Relaxed structures from a DFT study of C2H2 adsorbed on amorphous HfO2 with 6.7 OH per nm²

They can include metastable forms and reference structures, such as a clean host or a free molecule. Learned potentials proposed many of the starting structures, and made any amorphous part.

A slab (C2H16Hf28O63), relaxed in r2SCAN+rVV10 with the first 49 atoms held:
109
Lattice="11.0452 0 0 -0.3012 10.8186 0 0 0 34" pbc="T T F"
H 3.936 6.808 5
O 4.146 7.473 5.655
H 0.503 1.544 6.021
H 2.618 3.776 6.006
O 1.034 0.885 6.479
O 1.971 3.436 6.627
H 6.892 8.544 6.691
O 1.544 9.102 6.869
O 9.528 8.735 7.066
Hf 3.057 7.979 7.209
H 4.377 10.627 7.22
O 2.018 6.307 7.3
O 4.565 9.685 7.311
O 6.901 8.257 7.61
Hf -0.088 9.996 7.559
O 10.165 4.413 7.75
Hf 2.333 1.742 7.914
O 4.261 1.958 7.916
Hf 1.026 4.792 7.981
H 6.879 6.044 7.958
O 9.872 0.572 8.287
O 6.962 5.309 8.578
O 7.571 2.533 8.751
Hf 8.725 8.243 8.782
O 1.72 0.124 8.932
Hf 5.617 9.168 9.042
O 1.548 3.061 9.13
Hf 8.717 4.309 9.109
O 3.958 7.954 9.117
Hf 5.618 2.347 9.356
O 9.403 6.454 9.389
O 10.53 9.066 9.431
O 5.564 0.263 9.567
Hf 8.797 1.012 9.78
O 7.66 9.826 9.836
O 0.983 5.385 9.872
O 5.046 4.194 9.951
O 6.887 7.56 9.973
O 9.74 2.813 10.215
Hf 6.206 5.764 10.69
O 1.466 8.172 10.661
Hf 0.733 10.249 10.7
Hf -0.152 6.857 10.828
Hf 0.517 3.438 10.92
O 7.726 4.499 10.956
O 4.279 2.079 11.061
O 6.846 1.814 11.203
Hf 3.387 7.977 11.179
O 5.192 9.052 11.168
O 9.971 0.16 11.248
O 0.986 1.481 11.34
O 4.175 6.113 11.329
O 2.798 10.172 11.546
Hf 5.162 0.3 11.637
O 10.293 5.037 11.595
Hf 4.026 4.003 11.769
O 9.403 8.091 11.791
Hf 7.38 8.706 11.754
O 2.088 3.874 12.164
O 6.739 6.884 12.471
O 6.688 10.461 12.516
Hf 7.482 3.124 12.593
O 5.775 4.247 12.608
O 0.452 9.9 12.725
O 0.391 6.868 12.917
Hf 10.789 1.061 12.983
O 8.855 1.717 13.213
O -0.074 3.152 13.23
O 3.019 8.109 13.243
O 4.414 0.169 13.521
Hf 10.229 5.148 13.581
Hf 10.156 8.589 13.746
O 8.289 4.669 13.84
O 7.943 8.762 13.846
Hf 2.245 10.084 13.755
H 5.807 4.857 13.93
O 3.208 5.202 14.017
O 1.568 1.223 14.071
O 6.562 1.877 14.094
Hf 7.925 0.154 14.175
Hf 1.861 3.321 14.165
O 3.897 2.859 14.305
Hf 7.417 6.7 14.38
Hf 1.932 6.801 14.375
O 9.638 10.512 14.378
O 9.457 6.83 14.618
O 0.748 5.047 14.819
O 5.892 5.297 14.851
O 0.989 8.615 14.861
Hf 4.929 1.317 15.085
H 8.283 3.277 15.682
O 6.181 10.647 15.667
O 3.107 10.675 15.704
Hf 4.188 4.669 15.802
H 6.075 9.709 15.917
O 6.624 7.645 15.956
C 8.661 2.416 16.196
O 2.355 3.582 16.249
O 2.961 6.457 16.168
H 2.504 10.73 16.45
H 6.041 7.133 16.537
O 5.068 2.806 16.603
H 1.681 4.145 16.646
C 9.098 1.433 16.732
H 3.167 6.915 16.986
H 9.497 0.571 17.212
H 5.586 2.817 17.41
O 4.91 5.538 17.488
H 5.618 5.189 18.03

A slab (C2H16Hf28O63), relaxed in r2SCAN+rVV10 with the first 49 atoms held:
109
Lattice="11.0452 0 0 -0.3012 10.8186 0 0 0 34" pbc="T T F"
H 3.936 6.808 5
O 4.146 7.473 5.655
H 0.503 1.544 6.021
H 2.618 3.776 6.006
O 1.034 0.885 6.479
O 1.971 3.436 6.627
H 6.892 8.544 6.691
O 1.544 9.102 6.869
O 9.528 8.735 7.066
Hf 3.057 7.979 7.209
H 4.377 10.627 7.22
O 2.018 6.307 7.3
O 4.565 9.685 7.311
O 6.901 8.257 7.61
Hf -0.088 9.996 7.559
O 10.165 4.413 7.75
Hf 2.333 1.742 7.914
O 4.261 1.958 7.916
Hf 1.026 4.792 7.981
H 6.879 6.044 7.958
O 9.872 0.572 8.287
O 6.962 5.309 8.578
O 7.571 2.533 8.751
Hf 8.725 8.243 8.782
O 1.72 0.124 8.932
Hf 5.617 9.168 9.042
O 1.548 3.061 9.13
Hf 8.717 4.309 9.109
O 3.958 7.954 9.117
Hf 5.618 2.347 9.356
O 9.403 6.454 9.389
O 10.53 9.066 9.431
O 5.564 0.263 9.567
Hf 8.797 1.012 9.78
O 7.66 9.826 9.836
O 0.983 5.385 9.872
O 5.046 4.194 9.951
O 6.887 7.56 9.973
O 9.74 2.813 10.215
Hf 6.206 5.764 10.69
O 1.466 8.172 10.661
Hf 0.733 10.249 10.7
Hf -0.152 6.857 10.828
Hf 0.517 3.438 10.92
O 7.726 4.499 10.956
O 4.279 2.079 11.061
O 6.846 1.814 11.203
Hf 3.387 7.977 11.179
O 5.192 9.052 11.168
O 9.971 0.16 11.248
O 0.986 1.481 11.34
O 4.175 6.113 11.329
O 2.798 10.172 11.546
Hf 5.162 0.3 11.637
O 10.293 5.037 11.595
Hf 4.026 4.003 11.769
O 9.403 8.091 11.791
Hf 7.38 8.706 11.754
O 2.088 3.874 12.165
O 6.739 6.884 12.471
O 6.688 10.461 12.516
Hf 7.481 3.124 12.594
O 5.775 4.246 12.608
O 0.452 9.9 12.725
O 0.391 6.868 12.917
Hf 10.789 1.061 12.983
O 8.856 1.716 13.213
O -0.074 3.152 13.23
O 3.019 8.109 13.242
O 4.414 0.169 13.521
Hf 10.229 5.148 13.581
Hf 10.156 8.588 13.746
O 8.289 4.67 13.839
O 7.943 8.762 13.846
Hf 2.245 10.084 13.755
H 5.807 4.858 13.93
O 3.208 5.201 14.017
O 1.568 1.223 14.071
O 6.562 1.876 14.094
Hf 7.926 0.154 14.175
Hf 1.861 3.321 14.166
O 3.897 2.858 14.307
Hf 7.418 6.7 14.38
Hf 1.932 6.801 14.375
O 9.638 10.511 14.379
O 9.457 6.83 14.618
O 0.748 5.047 14.819
O 5.892 5.297 14.851
O 0.989 8.615 14.861
Hf 4.929 1.317 15.085
H 8.27 3.275 15.69
O 6.182 10.647 15.667
O 3.108 10.674 15.704
Hf 4.188 4.668 15.802
H 6.076 9.709 15.917
O 6.624 7.645 15.956
C 8.659 2.416 16.198
O 2.355 3.582 16.25
O 2.962 6.457 16.167
H 6.041 7.133 16.538
H 2.507 10.725 16.452
O 5.069 2.805 16.604
H 1.681 4.145 16.648
C 9.111 1.436 16.729
H 3.168 6.915 16.985
H 9.525 0.575 17.198
H 5.586 2.815 17.41
O 4.91 5.537 17.487
H 5.616 5.187 18.033

A slab (C2H16Hf28O63), relaxed in r2SCAN+rVV10 with the first 49 atoms held:
109
Lattice="11.0452 0 0 -0.3012 10.8186 0 0 0 34" pbc="T T F"
H 3.936 6.808 5
O 4.146 7.473 5.655
H 0.503 1.544 6.021
H 2.618 3.776 6.006
O 1.034 0.885 6.479
O 1.971 3.436 6.627
H 6.892 8.544 6.691
O 1.544 9.102 6.869
O 9.528 8.735 7.066
Hf 3.057 7.979 7.209
H 4.377 10.627 7.22
O 2.018 6.307 7.3
O 4.565 9.685 7.311
O 6.901 8.257 7.61
Hf -0.088 9.996 7.559
O 10.165 4.413 7.75
Hf 2.333 1.742 7.914
O 4.261 1.958 7.916
Hf 1.026 4.792 7.981
H 6.879 6.044 7.958
O 9.872 0.572 8.287
O 6.962 5.309 8.578
O 7.571 2.533 8.751
Hf 8.725 8.243 8.782
O 1.72 0.124 8.932
Hf 5.617 9.168 9.042
O 1.548 3.061 9.13
Hf 8.717 4.309 9.109
O 3.958 7.954 9.117
Hf 5.618 2.347 9.356
O 9.403 6.454 9.389
O 10.53 9.066 9.431
O 5.564 0.263 9.567
Hf 8.797 1.012 9.78
O 7.66 9.826 9.836
O 0.983 5.385 9.872
O 5.046 4.194 9.951
O 6.887 7.56 9.973
O 9.74 2.813 10.215
Hf 6.206 5.764 10.69
O 1.466 8.172 10.661
Hf 0.733 10.249 10.7
Hf -0.152 6.857 10.828
Hf 0.517 3.438 10.92
O 7.726 4.499 10.956
O 4.279 2.079 11.061
O 6.846 1.814 11.203
Hf 3.387 7.977 11.179
O 5.192 9.052 11.168
O 9.96 0.172 11.262
O 0.989 1.482 11.34
O 4.172 6.12 11.338
Hf 5.175 0.305 11.646
O 10.29 5.041 11.594
O 2.787 10.167 11.569
Hf 4.032 3.993 11.776
O 9.417 8.103 11.784
Hf 7.389 8.687 11.75
O 2.085 3.912 12.156
O 6.787 6.861 12.44
O 6.702 10.456 12.485
Hf 7.473 3.139 12.599
O 5.777 4.274 12.606
O 0.443 9.907 12.727
O 0.39 6.871 12.918
Hf 10.784 1.066 12.985
O -0.071 3.155 13.216
O 8.858 1.737 13.268
O 3.068 8.098 13.292
O 4.447 0.101 13.541
Hf 10.204 5.154 13.577
Hf 10.142 8.603 13.747
O 8.267 4.7 13.817
O 7.971 8.774 13.842
Hf 2.232 10.107 13.768
O 6.523 1.873 14.005
H 5.775 4.862 13.967
Hf 7.919 0.147 14.137
O 1.573 1.224 14.067
Hf 1.854 3.335 14.144
O 3.192 5.229 14.051
O 3.884 2.862 14.209
H 4.536 8.023 14.195
Hf 7.399 6.68 14.39
Hf 1.888 6.784 14.39
O 9.633 10.537 14.396
O 9.445 6.837 14.6
O 5.452 8.068 14.571
O 0.722 5.043 14.825
O 5.873 5.279 14.892
O 0.996 8.629 14.856
Hf 4.918 1.365 15.05
O 3.122 10.703 15.715
O 6.631 0.106 15.786
Hf 4.167 4.665 15.85
C 5.579 8.106 15.963
O 2.337 3.545 16.223
O 2.928 6.473 16.196
H 6.262 10.07 16.244
C 6.728 7.595 16.401
H 2.815 0.002 16.451
H 4.73 8.574 16.467
O 4.995 2.779 16.581
H 1.654 4.084 16.639
H 2.904 6.857 17.075
H 5.448 2.953 17.41
H 6.943 7.64 17.465
O 4.846 5.197 17.639
H 5.234 6.056 17.814

A slab (C2H16Hf28O63), relaxed in r2SCAN+rVV10 with the first 49 atoms held:
109
Lattice="11.0452 0 0 -0.3012 10.8186 0 0 0 34" pbc="T T F"
H 3.936 6.808 5
O 4.146 7.473 5.655
H 0.503 1.544 6.021
H 2.618 3.776 6.006
O 1.034 0.885 6.479
O 1.971 3.436 6.627
H 6.892 8.544 6.691
O 1.544 9.102 6.869
O 9.528 8.735 7.066
Hf 3.057 7.979 7.209
H 4.377 10.627 7.22
O 2.018 6.307 7.3
O 4.565 9.685 7.311
O 6.901 8.257 7.61
Hf -0.088 9.996 7.559
O 10.165 4.413 7.75
Hf 2.333 1.742 7.914
O 4.261 1.958 7.916
Hf 1.026 4.792 7.981
H 6.879 6.044 7.958
O 9.872 0.572 8.287
O 6.962 5.309 8.578
O 7.571 2.533 8.751
Hf 8.725 8.243 8.782
O 1.72 0.124 8.932
Hf 5.617 9.168 9.042
O 1.548 3.061 9.13
Hf 8.717 4.309 9.109
O 3.958 7.954 9.117
Hf 5.618 2.347 9.356
O 9.403 6.454 9.389
O 10.53 9.066 9.431
O 5.564 0.263 9.567
Hf 8.797 1.012 9.78
O 7.66 9.826 9.836
O 0.983 5.385 9.872
O 5.046 4.194 9.951
O 6.887 7.56 9.973
O 9.74 2.813 10.215
Hf 6.206 5.764 10.69
O 1.466 8.172 10.661
Hf 0.733 10.249 10.7
Hf -0.152 6.857 10.828
Hf 0.517 3.438 10.92
O 7.726 4.499 10.956
O 4.279 2.079 11.061
O 6.846 1.814 11.203
Hf 3.387 7.977 11.179
O 5.192 9.052 11.168
O 9.953 0.17 11.264
O 0.979 1.477 11.335
O 4.169 6.115 11.324
Hf 5.153 0.3 11.64
O 10.292 5.038 11.588
O 2.797 10.187 11.553
Hf 4.023 4.006 11.763
O 9.405 8.095 11.803
Hf 7.38 8.678 11.756
O 2.087 3.873 12.157
O 6.742 6.868 12.466
O 6.694 10.447 12.491
Hf 7.475 3.131 12.598
O 5.775 4.259 12.589
O 0.446 9.907 12.727
O 0.404 6.863 12.907
Hf 10.786 1.067 12.985
O -0.069 3.157 13.22
O 3.019 8.116 13.243
O 8.861 1.749 13.278
O 4.453 0.118 13.551
Hf 10.244 5.148 13.573
O 8.289 4.71 13.809
Hf 10.156 8.601 13.758
Hf 2.244 10.087 13.763
H 5.756 4.93 13.865
O 7.916 8.726 13.873
O 6.533 1.861 14.038
O 3.196 5.215 13.998
Hf 7.897 0.156 14.132
O 1.568 1.233 14.059
Hf 1.869 3.329 14.159
O 3.906 2.889 14.287
Hf 7.472 6.653 14.386
Hf 1.931 6.805 14.371
O 9.608 10.52 14.374
O 9.502 6.83 14.613
O 0.755 5.045 14.82
O 5.848 5.362 14.79
O 0.989 8.627 14.854
Hf 4.925 1.324 15.092
H 5.854 9.54 15.695
O 3.063 10.719 15.697
Hf 4.195 4.684 15.778
C 6.22 10.547 15.953
O 2.365 3.596 16.243
O 2.982 6.471 16.157
O 6.915 7.31 16.219
H 2.459 10.783 16.442
O 5.07 2.836 16.584
H 1.691 4.164 16.635
H 6.225 6.796 16.681
H 3.182 6.932 16.975
C 7.099 10.472 16.998
H 7.242 8.551 17.087
H 7.852 0.549 17.434
H 5.454 2.815 17.461
O 4.964 5.544 17.458
O 7.533 9.386 17.605
H 5.608 5.137 18.04
